Relaxed structures from a DFT study of TiCl4 adsorbed on bare Au(111)

They can include metastable forms and reference structures, such as a clean host or a free molecule. Learned potentials proposed many of the starting structures, and made any amorphous part.

A slab (Au64Cl4Ti), relaxed in r2SCAN+rVV10 with the first 32 atoms held:
69
Lattice="11.5975 0 0 -5.7987 10.0437 0 0 0 28" pbc="T T F"
Au 0 1.674 5
Au 2.899 1.674 5
Au 5.799 1.674 5
Au 8.698 1.674 5
Au -1.45 4.185 5
Au 1.45 4.185 5
Au 4.349 4.185 5
Au 7.248 4.185 5
Au -2.899 6.696 5
Au 0 6.696 5
Au 2.899 6.696 5
Au 5.799 6.696 5
Au -4.349 9.207 5
Au -1.45 9.207 5
Au 1.45 9.207 5
Au 4.349 9.207 5
Au 1.45 0.837 7.367
Au 4.349 0.837 7.367
Au 7.248 0.837 7.367
Au 10.148 0.837 7.367
Au 0 3.348 7.367
Au 2.899 3.348 7.367
Au 5.799 3.348 7.367
Au 8.698 3.348 7.367
Au -1.45 5.859 7.367
Au 1.45 5.859 7.367
Au 4.349 5.859 7.367
Au 7.248 5.859 7.367
Au -2.899 8.37 7.367
Au 0 8.37 7.367
Au 2.899 8.37 7.367
Au 5.799 8.37 7.367
Au 2.842 0.031 9.717
Au 5.746 0.032 9.72
Au 8.647 0.032 9.715
Au 11.542 0.031 9.719
Au 1.393 2.543 9.717
Au 4.294 2.544 9.721
Au 7.195 2.544 9.72
Au 10.093 2.543 9.716
Au -0.054 5.05 9.716
Au 2.843 5.054 9.717
Au 5.742 5.055 9.718
Au 8.644 5.053 9.716
Au -1.504 7.56 9.714
Au 1.395 7.563 9.716
Au 4.293 7.564 9.719
Au 7.192 7.562 9.718
Au -0.083 1.719 12.105
Au 2.815 1.724 12.093
Au 5.723 1.721 12.095
Au 8.625 1.72 12.102
Au -1.528 4.229 12.106
Au 1.37 4.229 12.108
Au 4.268 4.238 12.102
Au 7.173 4.238 12.099
Au -2.978 6.74 12.103
Au -0.076 6.732 12.096
Au 2.82 6.74 12.108
Au 5.717 6.74 12.108
Au -4.437 9.246 12.101
Au -1.531 9.248 12.083
Au 1.381 9.248 12.096
Au 4.27 9.251 12.109
Cl 5.889 2.029 15.199
Cl -0.553 8.571 15.248
Cl 2.53 0.85 15.26
Ti 4.561 0.471 15.966
Cl 4.6 0.49 18.137

A slab (Au64Cl4Ti), relaxed in r2SCAN+rVV10 with the first 32 atoms held:
69
Lattice="11.5975 0 0 -5.7987 10.0437 0 0 0 28" pbc="T T F"
Au 0 1.674 5
Au 2.899 1.674 5
Au 5.799 1.674 5
Au 8.698 1.674 5
Au -1.45 4.185 5
Au 1.45 4.185 5
Au 4.349 4.185 5
Au 7.248 4.185 5
Au -2.899 6.696 5
Au 0 6.696 5
Au 2.899 6.696 5
Au 5.799 6.696 5
Au -4.349 9.207 5
Au -1.45 9.207 5
Au 1.45 9.207 5
Au 4.349 9.207 5
Au 1.45 0.837 7.367
Au 4.349 0.837 7.367
Au 7.248 0.837 7.367
Au 10.148 0.837 7.367
Au 0 3.348 7.367
Au 2.899 3.348 7.367
Au 5.799 3.348 7.367
Au 8.698 3.348 7.367
Au -1.45 5.859 7.367
Au 1.45 5.859 7.367
Au 4.349 5.859 7.367
Au 7.248 5.859 7.367
Au -2.899 8.37 7.367
Au 0 8.37 7.367
Au 2.899 8.37 7.367
Au 5.799 8.37 7.367
Au 2.839 0.035 9.717
Au 5.742 0.035 9.719
Au 8.643 0.036 9.717
Au 11.539 0.034 9.72
Au 1.393 2.543 9.718
Au 4.292 2.546 9.718
Au 7.191 2.546 9.719
Au 10.089 2.544 9.722
Au -0.057 5.052 9.717
Au 2.845 5.056 9.72
Au 5.743 5.057 9.717
Au 8.64 5.055 9.721
Au -1.511 7.569 9.714
Au 1.397 7.57 9.715
Au 4.295 7.568 9.718
Au 7.189 7.568 9.717
Au -0.083 1.722 12.109
Au 2.816 1.724 12.11
Au 5.715 1.725 12.107
Au 8.614 1.724 12.106
Au -1.537 4.231 12.101
Au 1.37 4.229 12.096
Au 4.273 4.233 12.103
Au 7.162 4.234 12.105
Au -2.99 6.75 12.098
Au -0.083 6.747 12.074
Au 5.715 6.746 12.108
Au 2.823 6.752 12.098
Au -4.436 9.258 12.109
Au -1.54 9.263 12.098
Au 1.369 9.265 12.098
Au 4.267 9.259 12.109
Cl -1.504 4.698 15.25
Cl 2.022 5.218 15.235
Cl -0.194 8.01 15.242
Ti 0.112 5.977 15.971
Cl 0.126 5.977 18.143

A slab (Au64Cl4Ti), relaxed in r2SCAN+rVV10 with the first 32 atoms held:
69
Lattice="11.5975 0 0 -5.7987 10.0437 0 0 0 28" pbc="T T F"
Au 0 1.674 5
Au 2.899 1.674 5
Au 5.799 1.674 5
Au 8.698 1.674 5
Au -1.45 4.185 5
Au 1.45 4.185 5
Au 4.349 4.185 5
Au 7.248 4.185 5
Au -2.899 6.696 5
Au 0 6.696 5
Au 2.899 6.696 5
Au 5.799 6.696 5
Au -4.349 9.207 5
Au -1.45 9.207 5
Au 1.45 9.207 5
Au 4.349 9.207 5
Au 1.45 0.837 7.367
Au 4.349 0.837 7.367
Au 7.248 0.837 7.367
Au 10.148 0.837 7.367
Au 0 3.348 7.367
Au 2.899 3.348 7.367
Au 5.799 3.348 7.367
Au 8.698 3.348 7.367
Au -1.45 5.859 7.367
Au 1.45 5.859 7.367
Au 4.349 5.859 7.367
Au 7.248 5.859 7.367
Au -2.899 8.37 7.367
Au 0 8.37 7.367
Au 2.899 8.37 7.367
Au 5.799 8.37 7.367
Au 2.84 0.035 9.716
Au 5.743 0.034 9.719
Au 8.643 0.033 9.721
Au 11.541 0.033 9.717
Au 1.393 2.542 9.719
Au 4.292 2.544 9.718
Au 7.191 2.544 9.719
Au 10.091 2.54 9.716
Au -0.057 5.05 9.714
Au 2.844 5.053 9.718
Au 5.742 5.054 9.719
Au 8.64 5.055 9.718
Au -1.51 7.568 9.714
Au 1.398 7.567 9.714
Au 4.297 7.566 9.716
Au 7.191 7.566 9.72
Au -0.083 1.719 12.107
Au 2.817 1.722 12.109
Au 5.715 1.726 12.106
Au 8.616 1.722 12.106
Au -1.536 4.225 12.096
Au 1.37 4.227 12.098
Au 4.269 4.231 12.108
Au 7.163 4.231 12.107
Au -2.986 6.741 12.099
Au -0.08 6.744 12.071
Au 2.827 6.742 12.096
Au 5.717 6.743 12.109
Au -4.432 9.256 12.107
Au -1.537 9.262 12.095
Au 1.37 9.258 12.099
Au 4.27 9.254 12.106
Cl 1.06 8.642 15.24
Cl 0.872 5.071 15.253
Cl -2.127 7.021 15.251
Ti -0.064 6.912 15.96
Cl -0.061 6.919 18.131

A slab (Au64Cl4Ti), relaxed in rev-vdW-DF2 with the first 32 atoms held:
69
Lattice="11.688 0 0 -5.844 10.1221 0 0 0 28.2184" pbc="T T F"
Au 0 1.687 5.039
Au 2.922 1.687 5.039
Au 5.844 1.687 5.039
Au 8.766 1.687 5.039
Au -1.461 4.218 5.039
Au 1.461 4.218 5.039
Au 4.383 4.218 5.039
Au 7.305 4.218 5.039
Au -2.922 6.748 5.039
Au 0 6.748 5.039
Au 2.922 6.748 5.039
Au 5.844 6.748 5.039
Au -4.383 9.279 5.039
Au -1.461 9.279 5.039
Au 1.461 9.279 5.039
Au 4.383 9.279 5.039
Au 1.461 0.844 7.425
Au 4.383 0.844 7.425
Au 7.304 0.844 7.425
Au 10.227 0.844 7.425
Au 0 3.374 7.425
Au 2.922 3.374 7.425
Au 5.844 3.374 7.425
Au 8.766 3.374 7.425
Au -1.461 5.905 7.425
Au 1.461 5.905 7.425
Au 4.383 5.905 7.425
Au 7.304 5.905 7.425
Au -2.922 8.435 7.425
Au 0 8.435 7.425
Au 2.922 8.435 7.425
Au 5.844 8.435 7.425
Au 2.863 0.034 9.792
Au 5.787 0.034 9.797
Au 8.711 0.034 9.793
Au 11.631 0.034 9.791
Au 1.403 2.563 9.791
Au 4.325 2.565 9.792
Au 7.249 2.565 9.792
Au 10.172 2.562 9.791
Au -0.057 5.092 9.793
Au 2.866 5.093 9.792
Au 5.787 5.094 9.795
Au 8.708 5.092 9.792
Au -1.519 7.624 9.797
Au 1.404 7.624 9.797
Au 4.327 7.624 9.792
Au 7.246 7.624 9.792
Au -0.081 1.734 12.199
Au 2.837 1.74 12.193
Au 5.761 1.744 12.191
Au 8.686 1.738 12.193
Au -1.546 4.261 12.192
Au 1.381 4.261 12.194
Au 4.301 4.266 12.2
Au 7.221 4.266 12.199
Au -3.013 6.792 12.191
Au -0.083 6.79 12.187
Au 2.846 6.792 12.193
Au 5.761 6.795 12.2
Au -4.471 9.325 12.193
Au -1.549 9.329 12.185
Au 1.383 9.329 12.187
Au 4.305 9.326 12.194
Cl -0.149 6.444 15.405
Cl 1.673 9.507 15.405
Cl -1.89 9.552 15.4
Ti -0.123 8.501 16.153
Cl -0.13 8.506 18.332

A slab (Au64Cl4Ti), relaxed in vdW-DF2 with the first 32 atoms held:
69
Lattice="12.3119 0 0 -6.1559 10.6624 0 0 0 29.7248" pbc="T T F"
Au 0 1.777 5.308
Au 3.078 1.777 5.308
Au 6.156 1.777 5.308
Au 9.234 1.777 5.308
Au -1.539 4.443 5.308
Au 1.539 4.443 5.308
Au 4.617 4.443 5.308
Au 7.694 4.443 5.308
Au -3.078 7.109 5.308
Au 0 7.109 5.308
Au 3.078 7.109 5.308
Au 6.156 7.109 5.308
Au -4.617 9.774 5.308
Au -1.539 9.774 5.308
Au 1.539 9.774 5.308
Au 4.617 9.774 5.308
Au 1.539 0.889 7.821
Au 4.617 0.889 7.821
Au 7.694 0.889 7.821
Au 10.773 0.889 7.821
Au 0 3.554 7.821
Au 3.078 3.554 7.821
Au 6.156 3.554 7.821
Au 9.234 3.554 7.821
Au -1.539 6.22 7.821
Au 1.539 6.22 7.821
Au 4.617 6.22 7.821
Au 7.694 6.22 7.821
Au -3.078 8.886 7.821
Au 0 8.886 7.821
Au 3.078 8.886 7.821
Au 6.156 8.886 7.821
Au 3.007 0.042 10.309
Au 6.093 0.042 10.31
Au 9.18 0.04 10.309
Au 12.25 0.038 10.312
Au 1.475 2.701 10.312
Au 4.553 2.707 10.311
Au 7.634 2.706 10.312
Au 10.713 2.701 10.312
Au -0.061 5.359 10.309
Au 3.018 5.365 10.311
Au 6.093 5.368 10.316
Au 9.169 5.365 10.312
Au -1.606 8.031 10.31
Au 1.482 8.031 10.311
Au 4.558 8.033 10.311
Au 7.628 8.033 10.311
Au -0.097 7.156 12.827
Au -1.647 9.837 12.829
Au 1.451 9.836 12.827
Au -0.096 1.834 12.875
Au 2.977 1.841 12.869
Au 6.056 1.847 12.858
Au 9.139 1.84 12.862
Au -1.64 4.495 12.862
Au 1.446 4.494 12.867
Au 4.519 4.502 12.876
Au 7.594 4.503 12.871
Au -3.187 7.162 12.858
Au 2.991 7.16 12.862
Au 6.057 7.166 12.876
Au -4.721 9.832 12.868
Au 4.527 9.831 12.867
Cl -0.082 6.851 16.302
Cl -1.888 9.981 16.301
Cl 1.725 9.98 16.303
Ti -0.082 8.937 17.063
Cl -0.083 8.938 19.275
